Relaxed point defects in Ba5Nb2O11 (C2/c)

Each is one defect in a periodic cell, named by the atoms that it adds and removes. Nearby atoms may have rearranged, and its site needn't be the most stable one. Unless it was free, the lattice is the bulk crystal's, which may come from another functional.

One interstitial Zn atom (Ba30Nb12O66Zn, charge +2), loosely relaxed in r2SCAN:
109
Lattice="0 -10.4596 0 9.1152 -5.2298 0.0353 -0.5284 0 18.3632" pbc="T T T"
O 3.887 -10.24 0.021
O 6.802 -4.628 0.03
O 8.343 -10.912 0.064
Ba 6.179 -9.075 0.081
O 0.729 -5.627 0.062
Ba 2.988 -3.385 0.324
Ba 0 -8.348 0.39
O 8.027 -7.904 1.679
O 4.774 -12.687 2.089
O 1.936 -7.926 2.058
O 4.757 -7.518 2.212
O 8.989 -5.192 2.176
O 3.024 -5.202 2.273
O 1.588 -2.396 2.268
O 7.609 -12.697 2.471
Ba 3.04 -10.384 2.537
Ba 5.989 -4.886 2.52
Ba 0.015 -5.124 2.562
O 6.172 -10.056 2.682
Zn 6.499 -8.005 2.815
Nb 0.047 -1.619 3.023
Nb 3.085 -6.873 3.166
Nb 6.058 -11.938 3.285
O 7.329 -6.748 4.175
O 1.542 -6.319 4.456
O 0.117 -3.254 4.549
O 5.993 -13.632 4.607
Ba -0.118 -8.627 4.596
Ba 2.912 -3.49 4.638
O 0.987 -0.75 4.553
O 4.507 -11.417 4.67
O 3.014 -8.508 4.654
O 4.238 -6.169 4.718
O 7.182 -11.291 4.954
Ba 5.597 -8.92 5.296
Nb 8.814 -7.066 6.015
Nb 2.777 -7.011 6.108
Nb 5.78 -12.239 6.217
Ba 2.674 -10.556 6.718
Ba -0.174 -5.252 6.675
O 8.548 -5.287 6.682
Ba 5.805 -5.216 6.683
O 2.611 -5.27 6.85
O 7.394 -7.911 6.946
O 1.26 -7.843 6.911
O 4.291 -2.738 6.925
O 1.13 -2.399 7.057
O 7.148 -13.011 7.276
O 5.534 -10.633 7.282
O 4.137 -7.738 7.263
Ba 8.808 -14.058 8.865
Ba 2.664 -3.618 8.874
Ba 5.935 -8.648 9.002
O 2.931 -11.304 9.229
O 1.885 -10.236 9.199
O 8.588 -9.706 9.191
O 0.493 -5.57 9.197
O 6.435 -5.648 9.197
O 5.141 -4.869 9.208
Ba 5.608 -12.3 9.605
Ba 2.656 -7.019 9.618
Ba -0.236 -1.709 9.572
O 7.564 -12.964 11.148
O 5.714 -10.354 11.286
O 4.44 -7.795 11.274
O 1.322 -2.671 11.324
O 2.694 -5.196 11.427
O 8.722 -15.617 11.459
O 1.262 -8.019 11.493
O 7.259 -7.941 11.467
O 4.244 -2.729 11.532
Ba -0.329 -5.21 11.735
Ba 2.63 -10.491 11.787
Ba 5.73 -5.277 11.776
Nb 8.744 -13.917 12.32
Nb 5.737 -8.755 12.323
Nb 2.713 -3.517 12.341
O 7.273 -14.495 13.654
O 4.295 -9.392 13.704
Ba 2.649 -6.97 13.736
Ba -0.363 -1.741 13.722
O 0.897 -9.603 13.829
O 7.003 -9.586 13.806
O -0.206 -7.18 13.81
O 5.809 -7.168 13.833
O 3.921 -4.365 13.847
O 1.233 -4.232 13.761
O 2.623 -1.956 13.791
Ba 5.651 -12.219 13.852
Nb -0.392 -8.747 15.226
Nb 5.698 -8.707 15.218
Nb 2.5 -3.537 15.257
Ba 2.677 -10.476 15.772
Ba 5.606 -5.188 15.773
Ba 8.653 -10.492 15.864
O 8.332 -5.253 15.939
O 7.28 -13.034 16.119
O 5.517 -10.435 16.084
O 3.977 -2.67 16.131
O 4.282 -7.842 16.205
O 2.47 -5.201 16.197
O 1.088 -2.697 16.241
O 1.009 -8.221 16.419
O 7.101 -8.097 16.377
Ba 5.527 -12.432 17.933
Ba -0.459 -1.444 17.912
Ba 2.673 -6.98 18.023
O 4.78 -4.729 18.33
O 2.071 -10.99 18.351

One interstitial Zn atom (Ba30Nb12O66Zn), loosely relaxed in r2SCAN:
109
Lattice="0 -10.4596 0 9.1152 -5.2298 0.0353 -0.5284 0 18.3632" pbc="T T T"
O 3.111 -9.619 0.024
O 2.433 -10.958 0.079
O 7.453 -5.432 0.223
Ba 0.216 -8.996 0.372
Ba 5.981 -8.211 0.396
Zn 6.021 -4.309 0.37
Ba 3.042 -3.473 0.386
O 5.327 -13.454 1.59
O 5.784 -10.603 2.034
O 7.844 -12.657 2.085
O 1.675 -7.82 2.208
O 7.735 -7.823 2.312
O 1.548 -2.489 2.35
O 2.949 -5.209 2.411
O 0.073 -10.433 2.547
O 4.565 -7.69 2.465
Ba 0.03 -5.131 2.517
Ba 3.028 -10.37 2.615
Ba 6.059 -5.437 2.95
Nb 6.219 -12.211 2.97
Nb 2.968 -6.919 3.231
Nb 0.046 -1.729 3.235
O 4.567 -11.807 4.277
O 6.268 -13.768 4.459
O 7.254 -11.29 4.464
Ba -0.034 -8.694 4.643
Ba 6.044 -8.744 4.62
O 1.532 -6.286 4.632
O 3.073 -8.509 4.716
O 7.641 -6.314 4.727
Ba 2.818 -3.543 4.733
O -0.004 -3.32 4.705
O 4.238 -6.073 4.816
O 1.262 -1.014 4.816
Nb 5.848 -12.257 5.92
Nb 2.89 -6.957 6.175
Nb 8.936 -7.014 6.22
Ba 2.832 -10.451 6.661
O 5.662 -10.519 6.687
Ba 8.919 -10.514 6.676
Ba 5.966 -5.239 6.74
O 4.435 -2.68 6.82
O 7.308 -12.925 6.976
O 1.435 -7.924 6.97
O 7.447 -7.881 7.075
O 2.595 -5.294 7.078
O 8.844 -5.316 7.087
O 4.307 -7.586 7.289
O 1.176 -2.556 7.301
Ba 5.808 -8.945 8.815
Ba -0.221 -8.695 8.854
Ba 2.915 -3.463 8.884
O 3.526 -10.877 9.175
O 8.005 -10.399 9.184
O 2.368 -9.913 9.188
O 0.205 -5.884 9.189
O 5.279 -4.594 9.205
O 6.629 -5.234 9.269
Ba 5.807 -12.27 9.573
Ba 2.697 -6.97 9.564
Ba 8.717 -6.949 9.611
O 4.626 -7.732 11.032
O 1.467 -2.559 11.131
O 7.448 -13.099 11.308
O -0.289 -10.407 11.423
O 5.708 -10.395 11.412
O 2.766 -5.134 11.369
O 7.401 -8.044 11.493
O 1.219 -7.925 11.478
O 4.27 -2.687 11.521
Ba 2.705 -10.493 11.741
Ba 8.723 -10.497 11.76
Ba 5.699 -5.168 11.781
Nb -0.292 -8.724 12.325
Nb 5.752 -8.681 12.252
Nb 2.673 -3.473 12.307
O 4.214 -9.255 13.574
O 1.224 -4.127 13.599
Ba 5.686 -12.18 13.719
O 5.754 -7.132 13.726
O 7.305 -14.67 13.776
O 8.66 -12.385 13.81
O 6.93 -9.555 13.831
O 0.908 -9.515 13.82
Ba 2.546 -6.948 13.848
Ba 8.7 -6.948 13.8
O 2.752 -1.919 13.8
O 3.951 -4.302 13.877
Nb 5.52 -8.692 15.177
Nb 8.544 -13.98 15.298
Nb 2.649 -3.452 15.269
Ba -0.411 -5.144 15.679
Ba 2.477 -10.422 15.825
Ba 5.599 -5.332 15.843
O 5.27 -10.423 15.934
O 2.29 -5.165 15.993
O 1.091 -2.592 15.991
O -0.444 -10.44 16.112
O 0.875 -7.848 16.116
O 4.068 -7.822 16.079
O 6.911 -7.917 16.232
O 7.123 -13.218 16.346
O 3.969 -2.785 16.468
Ba 5.739 -11.768 17.949
Ba 2.268 -6.91 18.006
Ba -0.449 -1.966 17.972
O 4.191 -5.509 18.229
O 7.796 -10.018 18.308
O 0.178 -4.799 18.308

One interstitial Zn atom (Ba30Nb12O66Zn, charge -2), loosely relaxed in r2SCAN:
109
Lattice="0 -10.4596 0 9.1152 -5.2298 0.0353 -0.5284 0 18.3632" pbc="T T T"
O 1.496 -10.484 0.005
Zn 4.846 -5.249 0.027
O 8.476 -10.954 0.095
O 0.083 -4.407 0.108
O 6.42 -4.229 0.139
Ba 8.921 -13.826 0.39
Ba 6.361 -9.014 0.428
Ba 2.642 -3.203 0.424
O 3.575 -5.413 1.623
O 1.509 -7.427 1.995
Ba 2.897 -10.393 2.183
O 4.33 -8.082 2.224
O 4.457 -12.791 2.256
O 8.999 -15.648 2.446
O 7.438 -7.531 2.386
O 1.27 -2.662 2.415
O 7.419 -13.003 2.504
O 6.243 -10.422 2.603
Ba 8.96 -10.474 2.685
Ba 6.168 -5.056 2.714
Nb 3.086 -6.866 2.916
Nb 5.912 -12.138 3.302
Nb 8.997 -6.9 3.285
O 2.681 -8.385 4.416
O 4.349 -6.224 4.442
O 1.767 -5.858 4.357
Ba -0.109 -8.694 4.564
Ba 5.886 -8.63 4.558
O 5.727 -13.734 4.723
O 8.721 -8.442 4.72
O 1.198 -0.979 4.736
O 4.721 -11.243 4.795
O 7.668 -5.968 4.832
Ba 2.89 -3.326 4.754
O 7.404 -11.636 4.914
Nb 2.797 -6.907 5.884
Nb 5.953 -12.258 6.244
Nb 8.856 -6.896 6.221
Ba 2.84 -10.424 6.58
Ba -0.182 -5.11 6.637
O 1.244 -7.598 6.745
Ba 5.753 -5.258 6.721
O 4.194 -7.881 6.781
O 2.949 -5.261 6.873
O 1.199 -2.687 6.932
O 4.297 -12.847 7.074
O 7.388 -7.669 7.173
O 7.082 -13.415 7.294
O 6.253 -10.703 7.324
O 0.024 -0.139 7.308
Ba 5.587 -8.797 8.809
Ba -0.007 -8.547 8.832
Ba 2.582 -3.517 8.858
O 2.694 -9.502 9.118
O 0.631 -5.616 9.15
O 3.426 -10.805 9.165
O -0.139 -4.348 9.185
O 5.644 -6.062 9.257
O 4.9 -4.766 9.261
Ba 5.621 -12.364 9.581
Ba 8.667 -7.038 9.618
Ba 2.939 -6.837 9.582
O 6.219 -10.276 11.033
O 7.423 -13.308 11.076
O 0.046 -10.337 11.135
O 4.274 -8.138 11.332
O 1.118 -7.748 11.41
O 1.193 -2.809 11.442
O 7.121 -7.553 11.488
O 2.819 -5.187 11.591
O 4.09 -2.563 11.58
Ba 2.704 -10.443 11.734
Ba -0.234 -5.326 11.715
Ba 5.623 -5.279 11.812
Nb -0.326 -8.79 12.197
Nb 5.863 -8.805 12.217
Nb 2.659 -3.47 12.467
O 7.43 -14.881 13.522
O 4.588 -9.837 13.517
O 8.522 -12.453 13.696
O 1.003 -9.407 13.737
O 7.185 -9.421 13.654
O 5.475 -7.258 13.725
Ba 2.634 -7.103 13.677
Ba 8.702 -7.044 13.832
Ba 5.638 -12.286 13.912
O 2.411 -2.041 13.888
O 1.419 -4.522 13.982
O 4.045 -4.226 13.998
Nb 5.54 -8.85 15.132
Nb 8.635 -13.933 15.17
Nb 2.615 -3.624 15.439
Ba 5.764 -5.365 15.745
O 3.84 -8.342 15.754
Ba 8.576 -10.436 15.898
O 8.546 -5.235 15.923
O 7.05 -13.291 15.99
O 5.871 -10.515 15.978
O 6.991 -7.926 15.985
Ba 2.36 -10.656 16.132
O 3.881 -12.885 16.182
O 0.774 -7.751 16.186
O 1.067 -2.845 16.286
O 2.958 -5.01 16.786
O 5.096 -6.862 17.91
Ba 5.499 -12.195 18.024
Ba 2.667 -7.743 17.969
Ba 8.175 -6.774 18.046
O 3.753 -10.326 18.354

One interstitial Zn atom (Ba30Nb12O66Zn, charge -1, atomic moments summing to 0.6 μB), loosely relaxed in r2SCAN:
109
Lattice="0 -10.4596 0 9.1152 -5.2298 0.0353 -0.5284 0 18.3632" pbc="T T T"
O 2.253 -10.797 0.024
O 0.717 -5.022 0.04
O 8.565 -11.075 0.081
O 3.195 -9.638 0.12
Ba 6.01 -9.21 0.43
Ba 0.339 -8.725 0.408
Ba 2.852 -3.361 0.413
O 4.651 -12.46 1.868
O 7.701 -7.658 2.005
O 4.477 -7.777 2.226
O 7.398 -13.123 2.311
O 1.537 -7.601 2.322
O 0.147 -10.444 2.448
O 3.134 -5.152 2.43
O 1.452 -2.557 2.438
O 6.464 -10.35 2.622
Ba 0.027 -5.242 2.614
Ba 2.888 -10.456 2.667
Ba 6.032 -5.108 2.736
Nb 6.014 -12.107 3.165
Nb 8.997 -6.964 3.189
Nb 3.087 -6.898 3.182
O 5.719 -13.722 4.562
O 4.658 -11.314 4.566
Ba -0.058 -8.69 4.577
O 2.891 -8.498 4.631
O 8.89 -8.511 4.644
O 7.636 -6.158 4.612
Ba 5.927 -8.696 4.717
O 1.621 -6.088 4.659
Ba 2.836 -3.494 4.731
O 7.407 -11.691 4.831
O 4.334 -6.26 4.75
O 1.24 -1.032 4.83
Nb 5.885 -12.245 6.113
Nb 2.8 -6.963 6.117
Nb 8.921 -6.971 6.155
Ba 2.908 -10.433 6.649
Ba 8.898 -10.422 6.695
Ba 5.899 -5.273 6.712
O 4.272 -12.958 6.915
O 1.286 -7.807 6.918
O 5.872 -10.557 6.993
O 7.369 -7.826 6.958
O 2.785 -5.311 7.073
O 8.789 -5.347 7.141
O 4.171 -7.845 7.162
O 1.071 -2.665 7.236
O 7.067 -13.206 7.28
Ba 5.816 -8.755 8.886
Ba -0.147 -8.702 8.852
Ba 2.889 -3.473 8.852
O 3.553 -10.717 9.205
O 8.099 -10.188 9.242
O 2.298 -9.895 9.179
O 6.248 -5.947 9.239
O 0.25 -5.776 9.188
O 5.026 -5.079 9.216
Ba 5.784 -12.131 9.574
Ba 2.766 -6.958 9.553
Ba 8.717 -7.038 9.566
O 1.493 -2.498 11.109
O 7.523 -13.037 11.174
O 8.748 -15.64 11.333
O 4.446 -7.824 11.349
O 1.248 -8.003 11.408
O 2.562 -5.162 11.37
O 4.316 -2.833 11.397
O 5.692 -10.442 11.535
O 7.337 -8.073 11.526
Ba 2.721 -10.433 11.741
Ba 5.726 -5.262 11.738
Ba -0.332 -5.283 11.75
Nb -0.324 -8.736 12.233
Nb 2.711 -3.467 12.245
Nb 5.767 -8.736 12.407
O 7.304 -14.608 13.603
O 1.189 -4.064 13.614
O 0.922 -9.622 13.735
O -0.225 -7.206 13.713
O 3.906 -4.409 13.74
O 2.761 -1.947 13.703
Ba -0.347 -1.752 13.7
Ba 5.629 -12.206 13.804
O 4.245 -9.367 13.799
O 5.903 -7.209 13.846
Ba 2.631 -7.016 13.764
O 6.914 -9.687 13.949
Nb -0.406 -8.788 15.16
Nb 2.526 -3.536 15.189
Nb 5.593 -8.825 15.367
Ba 5.647 -5.188 15.559
Ba 2.559 -10.528 15.86
Ba 8.632 -10.541 15.872
O 2.278 -5.254 15.937
O 8.49 -5.307 15.885
O 7.229 -13.073 15.952
O 4.27 -7.672 16.14
O 4.024 -2.797 16.108
O 1.156 -2.576 16.1
O 0.998 -8.093 16.23
O 5.25 -10.456 16.306
O 7.07 -8.285 16.445
Ba 5.725 -12.889 18.021
Ba 8.581 -6.927 17.997
Ba 2.549 -6.844 17.997
O 6.974 -4.885 18.284
O 4.217 -4.85 18.337
Zn 5.582 -6.115 18.362

One interstitial Zn atom (Ba30Nb12O66Zn, charge +1, atomic moments summing to 0.9 μB), loosely relaxed in r2SCAN:
109
Lattice="0 -10.4596 0 9.1152 -5.2298 0.0353 -0.5284 0 18.3632" pbc="T T T"
O 8.336 -10.958 0.045
O 3.841 -10.206 0.023
O 0.72 -5.662 0.043
Ba 6.164 -9.087 0.086
Ba 0.011 -8.396 0.427
Ba 2.988 -3.351 0.362
O 7.972 -7.899 1.661
O 4.768 -12.69 2.1
O 1.906 -7.945 2.093
O 4.72 -7.506 2.159
O 2.986 -5.209 2.239
O 1.534 -2.424 2.242
O 8.864 -5.142 2.325
O 7.605 -12.677 2.446
Ba 0.02 -5.094 2.542
Ba 6.006 -4.9 2.535
Ba 3.005 -10.413 2.587
O 6.141 -10.065 2.678
Zn 6.45 -8.022 2.794
Nb 0.01 -1.62 3.113
Nb 3.082 -6.864 3.161
Nb 6.061 -11.94 3.289
O 7.222 -6.82 4.193
O 1.536 -6.321 4.46
O 0.088 -3.323 4.545
O 6.012 -13.632 4.611
Ba -0.082 -8.613 4.56
Ba 2.868 -3.428 4.638
O 1.214 -0.802 4.558
O 4.538 -11.409 4.689
O 3.053 -8.492 4.658
O 4.232 -6.135 4.686
O 7.207 -11.301 4.953
Ba 5.651 -8.896 5.322
Nb 8.823 -7.017 5.929
Nb 2.786 -7.001 6.095
Nb 5.802 -12.237 6.219
O 8.534 -5.228 6.593
Ba 2.689 -10.572 6.699
Ba -0.161 -5.187 6.655
Ba 5.808 -5.217 6.667
O 2.623 -5.259 6.837
O 1.293 -7.845 6.921
O 4.312 -2.73 6.935
O 7.443 -7.889 7.001
O 1.146 -2.391 7.026
O 7.146 -13.014 7.304
O 5.569 -10.632 7.3
O 4.164 -7.702 7.257
Ba 8.829 -14.042 8.838
Ba 2.636 -3.607 8.832
Ba 5.95 -8.63 8.981
O 2.927 -11.317 9.236
O 1.891 -10.241 9.198
O 8.669 -9.691 9.207
O 0.506 -5.613 9.19
O 6.43 -5.638 9.199
O 5.11 -4.9 9.212
Ba -0.22 -1.711 9.513
Ba 5.599 -12.315 9.586
Ba 2.688 -7.01 9.603
O 7.566 -12.958 11.148
O 5.68 -10.355 11.275
O 4.444 -7.769 11.302
O 1.33 -2.651 11.331
O 8.712 -15.618 11.441
O 2.657 -5.203 11.446
O 1.269 -8.034 11.482
O 7.266 -7.962 11.453
O 4.256 -2.755 11.538
Ba -0.313 -5.213 11.726
Ba 2.628 -10.493 11.781
Ba 5.739 -5.28 11.772
Nb 8.747 -13.922 12.31
Nb 5.745 -8.761 12.317
Nb 2.709 -3.514 12.344
O 7.277 -14.507 13.651
O 4.289 -9.378 13.709
Ba 2.65 -6.976 13.732
Ba -0.361 -1.742 13.723
O 0.889 -9.624 13.824
O 6.993 -9.609 13.795
O -0.195 -7.188 13.798
O 5.839 -7.173 13.839
O 1.219 -4.21 13.775
O 2.64 -1.956 13.791
Ba 5.647 -12.228 13.859
O 3.911 -4.382 13.852
Nb -0.394 -8.76 15.226
Nb 5.696 -8.711 15.222
Nb 2.501 -3.538 15.27
Ba 2.66 -10.489 15.787
Ba 5.607 -5.191 15.782
Ba 8.652 -10.51 15.865
O 8.34 -5.257 15.966
O 7.271 -13.042 16.098
O 5.497 -10.44 16.083
O 3.993 -2.675 16.124
O 4.302 -7.819 16.216
O 2.459 -5.201 16.206
O 1.108 -2.671 16.254
O 1.011 -8.211 16.4
O 7.119 -8.126 16.369
Ba 5.545 -12.448 17.946
Ba 2.656 -6.98 18.045
Ba -0.473 -1.469 17.985
O 4.782 -4.711 18.332
O 2.001 -10.916 18.367
O 6.278 -4.628 18.385

One interstitial Be atom (Ba30BeNb12O66, charge +2), loosely relaxed in r2SCAN:
109
Lattice="0 -10.4596 0 9.1152 -5.2298 0.0353 -0.5284 0 18.3632" pbc="T T T"
O 0.578 -4.59 0.021
O 2.299 -10.904 0.061
O 3.047 -9.604 0.095
Ba 2.882 -3.467 0.245
Ba 6.066 -8.717 0.305
Ba 0.296 -8.865 0.382
O 4.616 -12.961 1.901
O 1.703 -7.159 1.912
O 6.021 -10.559 2.124
O 7.784 -7.78 2.144
O 7.545 -13.084 2.159
O 4.521 -7.688 2.266
O 0.178 -10.526 2.401
O 1.565 -2.659 2.423
Ba 6.363 -5.475 2.451
Ba -0.044 -5.177 2.511
Ba 3.056 -10.521 2.585
O 3.577 -4.907 2.605
Be 4.381 -3.619 2.9
Nb 6.163 -12.178 3.067
Nb 3.089 -6.833 3.174
Nb 0.079 -1.805 3.208
O 5.35 -3.405 4.131
O 2.749 -8.459 4.404
O 4.706 -11.303 4.533
O 7.33 -11.651 4.557
Ba -0.08 -8.801 4.635
Ba 5.941 -8.683 4.647
O 7.704 -6.174 4.641
O 1.682 -6.036 4.583
O 8.879 -8.581 4.682
O 4.364 -6.432 4.825
O 1.274 -1.132 4.805
Ba 2.575 -3.55 5.063
Nb 5.719 -12.167 6.038
Nb 2.84 -7.033 6.107
Nb 8.826 -7.006 6.185
O 7.138 -13.311 6.643
Ba 8.867 -10.559 6.675
Ba 5.855 -5.228 6.658
Ba 2.715 -10.433 6.76
O 1.238 -7.828 6.817
O 4.265 -12.981 6.935
O 5.967 -10.62 7.036
O 7.256 -7.748 6.977
O 4.067 -8.087 7.134
O 2.895 -5.433 7.138
O -0.167 -0.121 7.052
O 0.999 -2.784 7.217
Ba 8.583 -13.807 8.793
Ba 5.885 -8.749 8.902
Ba 2.813 -3.574 8.947
O 8.005 -10.934 9.114
O 3.305 -10.884 9.249
O 0.374 -5.83 9.177
O 6.578 -5.506 9.218
O 5.62 -4.361 9.152
O 2.049 -10.047 9.275
Ba 2.604 -7.176 9.575
Ba -0.221 -1.54 9.598
Ba 5.639 -12.158 9.658
O 4.43 -7.995 11.147
O 1.34 -2.832 11.16
O 7.394 -13.256 11.28
O 2.944 -5.195 11.339
O 7.294 -7.982 11.354
O 5.89 -10.447 11.52
O 1.176 -7.874 11.542
O 4.185 -2.638 11.542
O -0.107 -10.468 11.582
Ba 8.722 -10.502 11.741
Ba 5.733 -5.175 11.741
Ba 2.7 -10.47 11.84
Nb -0.337 -8.733 12.343
Nb 5.781 -8.688 12.306
Nb 2.674 -3.562 12.314
O 4.356 -9.517 13.716
O 5.65 -7.162 13.689
O 1.334 -4.342 13.665
O 7.439 -14.805 13.764
O 8.626 -12.379 13.795
Ba 5.706 -12.192 13.764
Ba 2.639 -6.951 13.774
Ba 8.699 -6.955 13.84
O 2.541 -1.942 13.771
O 7.045 -9.443 13.903
O 4.017 -4.19 13.9
O 1.026 -9.337 13.965
Nb 5.575 -8.775 15.236
Nb 2.605 -3.432 15.241
Nb -0.44 -8.669 15.276
Ba 5.682 -5.264 15.753
Ba -0.396 -5.184 15.784
Ba 2.57 -10.467 15.875
O 7.025 -13.191 16.014
O 4.041 -7.895 16.011
O 1.013 -2.679 16.042
O -0.404 -10.323 16.219
O 2.493 -5.108 16.166
O 5.461 -10.352 16.296
O 6.893 -7.804 16.253
O 0.723 -7.671 16.427
O 3.837 -2.583 16.431
Ba 2.673 -6.916 17.94
Ba 5.779 -12.326 17.978
Ba 8.555 -7.01 17.985
O 5.098 -5.742 18.332
O 6.422 -5.024 18.316
O 7.794 -10.403 18.371

One interstitial Be atom (Ba30BeNb12O66), loosely relaxed in r2SCAN:
109
Lattice="0 -10.4596 0 9.1152 -5.2298 0.0353 -0.5284 0 18.3632" pbc="T T T"
O 2.246 -10.984 0.044
O 3.024 -9.712 0.071
O 5.096 -6.416 0.313
Ba 0.204 -8.942 0.37
Ba 3.045 -3.523 0.393
Ba 5.702 -8.909 0.521
O 4.667 -12.753 1.89
O 7.632 -7.698 1.957
O 1.378 -2.729 2.241
O 7.453 -13.232 2.255
O 6.452 -10.548 2.349
O 1.497 -7.719 2.274
O 3.198 -5.341 2.296
O 0.133 -0.116 2.345
Ba 0.007 -5.333 2.525
Ba 6.069 -5.277 2.488
O 4.336 -8.183 2.559
Ba 2.881 -10.552 2.668
Nb 6.058 -12.242 3.122
Nb 9.003 -7.086 3.128
Nb 3.002 -7.004 3.215
O 4.698 -11.351 4.506
Ba -0.111 -8.776 4.544
O 7.67 -6.198 4.538
O 5.76 -13.793 4.563
O 8.85 -8.586 4.592
O 1.631 -6.101 4.599
O 7.402 -11.702 4.735
Ba 5.946 -8.787 4.667
O 4.317 -6.399 4.732
Ba 2.886 -3.572 4.663
O 1.282 -1.184 4.689
O 2.666 -8.57 4.762
Nb 5.882 -12.255 6.07
Nb 2.787 -7.01 6.132
Nb 8.921 -6.99 6.08
Ba 2.873 -10.505 6.648
Ba 5.873 -5.289 6.623
Ba 8.906 -10.447 6.666
O 4.272 -12.911 6.908
O 7.363 -7.749 6.927
O -0.173 -0.08 6.946
O 5.945 -10.563 6.964
O 2.912 -5.275 6.957
O 1.213 -7.589 7.051
O 7.078 -13.198 7.239
O 4.108 -7.898 7.212
O 1.083 -2.659 7.169
Ba -0.183 -8.793 8.794
Ba 2.847 -3.542 8.812
Ba 5.85 -8.728 8.86
O 3.617 -10.582 9.214
O 8.227 -9.915 9.235
O 2.313 -9.842 9.189
O 6.313 -5.862 9.194
O 0.502 -5.267 9.191
O 5.094 -4.985 9.178
Ba 5.762 -12.104 9.537
Ba 8.747 -7.053 9.557
Ba 2.785 -6.959 9.557
O 7.287 -13.394 11.099
O -0.043 -10.39 11.283
O 1.032 -7.702 11.281
O 1.254 -2.735 11.3
O 4.125 -12.937 11.37
O 2.906 -5.128 11.423
O 4.327 -8.011 11.467
O 6.048 -10.382 11.596
O 7.198 -7.741 11.595
Ba 2.745 -10.403 11.741
Ba 5.731 -5.262 11.707
Ba -0.238 -5.177 11.713
Nb -0.344 -8.699 12.153
Nb 2.748 -3.439 12.288
Nb 5.807 -8.708 12.486
O 7.482 -14.855 13.614
O 8.536 -12.378 13.588
Ba -0.265 -1.67 13.623
Ba 5.694 -12.125 13.724
O 1.055 -9.326 13.679
O 1.425 -4.356 13.734
Ba 2.641 -6.943 13.793
O 4.11 -3.994 13.778
O 2.514 -1.89 13.767
O 4.523 -9.636 13.913
O 5.471 -7.089 13.954
O 7.136 -9.097 14.101
Nb -0.385 -8.717 15.089
Nb 2.596 -3.447 15.251
Nb 5.523 -8.555 15.459
Ba 5.699 -4.958 15.545
Ba -0.451 -5.28 15.732
O 7.153 -13.141 15.898
Ba 2.545 -10.488 15.856
O -0.272 -10.372 16.013
O 0.914 -7.663 15.952
O 3.81 -8.181 16.102
O 2.832 -5.121 16.112
O 0.999 -2.824 16.086
O 3.911 -12.935 16.314
O 5.936 -10.143 16.464
O 6.325 -7.278 16.829
Ba 5.906 -12.372 17.999
Ba 2.269 -6.915 18.006
Be 5.817 -6.15 17.97
Ba -0.48 -1.844 17.974
O 6.627 -4.91 18.173
O 8.455 -11.363 18.336
O 0.231 -4.929 18.302

One interstitial Be atom (Ba30BeNb12O66, charge -2), loosely relaxed in r2SCAN:
109
Lattice="0 -10.4596 0 9.1152 -5.2298 0.0353 -0.5284 0 18.3632" pbc="T T T"
O 0.785 -5.286 0.054
Ba 8.956 -13.596 0.26
Ba 6.23 -8.499 0.288
O 4.756 -5.963 0.264
Ba 2.985 -3.842 0.331
Be 4.268 -6.332 1.588
O 4.607 -12.853 1.966
Ba 3.023 -10.384 1.989
O 4.302 -7.74 2.231
O 1.45 -2.634 2.21
O 6.22 -10.38 2.336
O 7.641 -7.589 2.272
O 1.412 -7.543 2.255
O 7.479 -12.95 2.365
O 0.16 -10.426 2.407
Ba 6.481 -4.978 2.36
O 3.498 -5.346 2.499
Ba 8.941 -10.41 2.606
Nb 5.924 -12.085 3.116
Nb 0.075 -1.692 3.162
Nb 2.772 -7.035 3.407
O 4.628 -11.33 4.504
Ba 6.018 -8.657 4.487
Ba 3.01 -3.416 4.504
Ba 8.909 -13.961 4.622
O 5.866 -13.712 4.567
O 2.694 -8.552 4.64
O 8.816 -8.498 4.623
O 7.701 -6.019 4.629
O 1.697 -5.891 4.572
O 7.339 -11.487 4.744
O 1.26 -1.129 4.762
O 4.315 -6.545 5.004
Nb 5.932 -12.198 6.072
Nb 8.799 -6.942 6.122
Nb 2.848 -6.977 6.287
Ba 2.908 -10.564 6.565
Ba -0.187 -5.136 6.621
O 1.058 -7.561 6.675
Ba 5.886 -5.128 6.71
O 4.315 -12.995 6.803
O 7.22 -7.71 6.902
O 5.811 -10.523 6.968
O 0.99 -2.696 7.103
O 7.159 -13.101 7.232
O 2.903 -5.334 7.167
O 8.812 -5.319 7.152
O 3.706 -8.121 7.505
Ba 0.066 -8.605 8.771
Ba 2.756 -3.236 8.837
Ba 5.815 -8.763 8.859
O 2.033 -10.824 9.09
O 3.515 -11.016 9.16
O 8.299 -9.919 9.195
O 5.717 -6.001 9.211
O 0.52 -5.386 9.17
O 5.029 -4.672 9.24
Ba 5.796 -12.245 9.557
Ba 8.769 -6.985 9.569
Ba 2.945 -6.603 9.692
O 7.469 -13.435 10.947
O 4.257 -8.259 11.129
O 1.161 -7.793 11.227
O -0.058 -10.454 11.348
O 1.307 -2.864 11.263
O 6.095 -10.451 11.389
O 7.099 -7.728 11.365
O 4.176 -13.033 11.504
Ba 2.692 -10.473 11.708
Ba -0.297 -5.179 11.728
O 3.006 -5.212 11.731
Ba 5.76 -5.196 11.802
Nb 5.733 -8.765 12.249
Nb -0.248 -8.711 12.159
Nb 2.733 -3.442 12.415
O 8.479 -12.397 13.544
O 7.436 -14.801 13.555
O 4.456 -9.671 13.628
O 1.049 -9.304 13.666
O 5.484 -7.197 13.659
Ba 5.675 -12.177 13.797
O 7.167 -9.271 13.768
Ba 2.625 -6.992 13.825
Ba 8.718 -6.954 13.79
O 1.345 -4.357 13.781
O 2.487 -1.931 13.812
O 4.087 -4.037 14.004
Nb 8.533 -13.993 15.101
Nb 5.654 -8.696 15.161
Nb 2.561 -3.558 15.331
O -0.386 -10.465 15.816
Ba 8.658 -10.449 15.818
O 5.833 -10.416 15.95
O 4.037 -8.036 15.938
O 0.744 -7.664 15.916
O 7.023 -13.26 16.008
Ba 2.547 -10.544 15.994
O 6.889 -7.719 16.239
Ba 5.527 -5.251 16.25
O 2.57 -5.24 16.19
O 0.997 -2.789 16.157
O 3.782 -2.645 16.525
Ba 2.381 -7.58 17.794
Ba 5.529 -11.982 18.011
Ba -0.454 -1.452 18.031
O 1.157 -10.015 18.219
O 3.913 -10.099 18.252
O 7.881 -10.645 18.388
O 6.828 -4.947 18.382
